Relaxed surfaces of Ti3Se8Al2Br2 (R-3m)

Miller indices refer to the conventional cell with roughly a = 7.2 Å, c = 28.9 Å. A slab's termination, or an adsorbate's site, needn't be the most stable one. Unless it was free, the lattice is the bulk crystal's, which may come from another functional.

A (0001) slab (4 Al, 4 Br, 16 Se and 6 Ti atoms), relaxed in r2SCAN+rVV10:
30
Lattice="7.3535 0 0 -3.6767 6.3683 0 0 0 32.9314" pbc="T T F"
Br 0 0 7.363
Al 0 0 9.616
Se 1.965 1.135 10.338
Se 5.388 1.135 10.338
Se 3.677 4.099 10.338
Se 0 4.246 10.418
Ti 3.677 0.005 11.855
Ti 1.842 3.182 11.855
Ti 5.511 3.182 11.855
Se 3.677 2.123 13.313
Se 0 2.255 13.352
Se -1.724 5.241 13.352
Se 1.724 5.241 13.352
Al 0 0 14.101
Br 0 0 16.36
Br 0 4.246 16.572
Al 0 4.246 18.831
Se 0 1.99 19.58
Se 3.677 2.123 19.619
Se -1.953 5.373 19.58
Se 1.953 5.373 19.58
Ti 1.842 1.064 21.076
Ti 5.511 1.064 21.076
Ti 3.677 4.241 21.076
Se 0 0 22.513
Se 3.677 0.146 22.593
Se 1.965 3.111 22.593
Se 5.388 3.111 22.593
Al 0 4.246 23.315
Br 0 4.246 25.569
